Relaxed crystal structures

La3Ag4Si4 (Immm), relaxed in r2SCAN:
{"group": "Immm", "cell": {"a": 4.323, "b": 4.347, "c": 25.728}, "sites": [["La", "2a", 0, 0, 0], ["La", "4j", 0.5, 0, 0.3507], ["Ag", "4i", 0, 0, 0.2501], ["Ag", "4j", 0.5, 0, 0.0948], ["Si", "4i", 0, 0, 0.4537], ["Si", "4j", 0.5, 0, 0.1916]]}

La3Ag4Si4 (Immm), relaxed in r2SCAN:
{"group": "Immm", "cell": {"a": 14.81, "b": 7.112, "c": 4.491}, "sites": [["La", "2d", 0.5, 0, 0.5], ["La", "4e", 0.1308, 0, 0], ["Ag", "8n", 0.3345, 0.1932, 0], ["Si", "4f", 0.2155, 0.5, 0], ["Si", "4h", 0, 0.1706, 0.5]]}

La3Ag8Al3 (C2/m), relaxed in r2SCAN:
{"group": "C2/m", "cell": {"a": 16.558, "b": 4.672, "c": 9.343, "beta": 123.47}, "sites": [["La", "2a", 0, 0, 0], ["La", "4i", 0.2977, 0, 0.2896], ["Ag", "4i", 0.1253, 0, 0.8376], ["Ag", "4i", 0.1375, 0, 0.4226], ["Ag", "4i", 0.3436, 0, 0.9725], ["Ag", "4i", 0.4944, 0, 0.6732], ["Al", "2c", 0, 0, 0.5], ["Al", "4i", 0.3351, 0, 0.6825]]}

La2Mg5Ag5 (Pmmm), relaxed in r2SCAN:
{"group": "Pmmm", "cell": {"a": 4.696, "b": 5.838, "c": 9.886}, "sites": [["La", "1a", 0, 0, 0], ["La", "1g", 0, 0.5, 0.5], ["Mg", "1d", 0.5, 0, 0.5], ["Mg", "4v", 0.5, 0.2509, 0.2399], ["Ag", "1f", 0.5, 0.5, 0], ["Ag", "2q", 0, 0, 0.3324], ["Ag", "2r", 0, 0.5, 0.1663]]}

LaMgAg4 (Cmmm), relaxed in r2SCAN:
{"group": "Cmmm", "cell": {"a": 5.748, "b": 9.624, "c": 4.675}, "sites": [["La", "2a", 0, 0, 0], ["Mg", "2c", 0.5, 0, 0.5], ["Ag", "4i", 0, 0.337, 0], ["Ag", "4f", 0.25, 0.25, 0.5]]}

La3Ag4Al4 (Immm), relaxed in r2SCAN:
{"group": "Immm", "cell": {"a": 4.183, "b": 4.61, "c": 26.959}, "sites": [["La", "2a", 0, 0, 0], ["La", "4j", 0.5, 0, 0.3503], ["Ag", "4i", 0, 0, 0.2525], ["Ag", "4j", 0.5, 0, 0.0975], ["Al", "4i", 0, 0, 0.4505], ["Al", "4j", 0.5, 0, 0.1952]]}
